Relaxed structures: BaSnO3/KNbO3 on Ba0.5Pb0.5SnO3(001)

Each layer is strained to the substrate's lattice, and an alloy is one ordered cell. In a superlattice, the layers' middles were held while the interfaces relaxed.

A superlattice of the two layers (Ba11K13Nb13O72Sn11), relaxed in r2SCAN:
120
Lattice="5.801 0 0 0 5.801 0 0 0 48.5564" pbc="T T T"
Sn 0 0 0.017
O 1.486 1.486 0.087
O 4.315 1.486 0.087
O 1.486 4.315 0.087
O 4.315 4.315 0.087
O 0 0 2.078
Ba 2.901 0 2.081
Ba 0 2.901 2.081
O 2.9 2.901 2.061
O 1.45 1.45 4.147
O 4.351 1.45 4.147
O 1.45 4.351 4.147
O 4.351 4.351 4.147
Sn 0 0 4.154
Sn 2.901 2.901 4.151
O 0 0 6.224
Ba 2.9 0 6.229
Ba 0 2.9 6.229
O 2.901 2.9 6.223
Sn 0 0 8.3
O 1.45 1.45 8.3
O 4.351 1.45 8.3
Sn 2.901 2.901 8.3
O 1.45 4.351 8.3
O 4.351 4.351 8.3
O 0 0 10.375
Ba 2.901 0 10.375
Ba 0 2.901 10.375
O 2.9 2.901 10.375
Sn 0 0 12.45
O 1.45 1.45 12.45
O 4.351 1.45 12.45
Sn 2.901 2.901 12.45
O 1.45 4.351 12.45
O 4.351 4.351 12.45
O 0 0 14.525
Ba 2.9 0 14.525
Ba 0 2.9 14.525
O 2.901 2.9 14.525
Sn 0 0 16.599
O 1.451 1.449 16.595
O 4.35 1.449 16.595
Sn 2.901 2.901 16.599
O 1.451 4.352 16.595
O 4.35 4.352 16.595
O 0 0 18.671
Ba 2.901 0 18.695
Ba 0 2.901 18.667
O 2.9 2.901 18.671
Sn 0 0 20.739
O 1.43 1.47 20.743
O 4.37 1.47 20.743
Sn 2.901 2.901 20.739
O 1.431 4.331 20.743
O 4.371 4.331 20.743
K 2.901 0 22.741
Ba 0 2.9 22.733
O 0 0 22.856
O 2.901 2.9 22.856
Nb 0 0 24.795
O 1.436 1.464 24.796
O 4.365 1.464 24.796
Nb 2.901 2.901 24.795
O 1.436 4.337 24.796
O 4.365 4.337 24.796
O 0 0 26.782
K 2.9 0 26.789
K 0 2.9 26.81
O 2.9 2.901 26.782
Nb 0 0 28.763
O 1.451 1.45 28.761
O 4.35 1.45 28.761
Nb 2.901 2.901 28.763
O 1.451 4.351 28.761
O 4.35 4.351 28.761
O 0 0 30.739
K 2.901 0 30.744
K 0 2.901 30.745
O 2.901 2.9 30.739
Nb 0 0 32.721
O 1.45 1.45 32.721
O 4.351 1.45 32.721
Nb 2.901 2.901 32.721
O 1.45 4.351 32.721
O 4.351 4.351 32.721
O 0 0 34.701
K 2.9 0 34.701
K 0 2.9 34.701
O 2.9 2.901 34.701
Nb 0 0 36.68
O 1.45 1.45 36.68
O 4.351 1.45 36.68
Nb 2.901 2.901 36.68
O 1.45 4.351 36.68
O 4.351 4.351 36.68
O 0 0 38.659
K 2.901 0 38.659
K 0 2.901 38.659
O 2.901 2.9 38.659
O 1.452 1.452 40.639
O 4.349 1.452 40.639
Nb 2.901 2.901 40.633
O 1.452 4.349 40.639
O 4.349 4.349 40.639
Nb 0 0 40.652
O 0 0 42.614
K 2.9 0 42.617
K 0 2.9 42.617
O 2.9 2.901 42.62
Nb 0 0 44.621
O 1.455 1.455 44.594
O 4.346 1.455 44.594
Nb 2.901 2.901 44.58
O 1.455 4.346 44.594
O 4.346 4.346 44.594
O 0 0 46.542
K 2.901 0 46.566
K 0 2.901 46.566
O 2.901 2.9 46.598
Nb 2.901 2.901 48.548
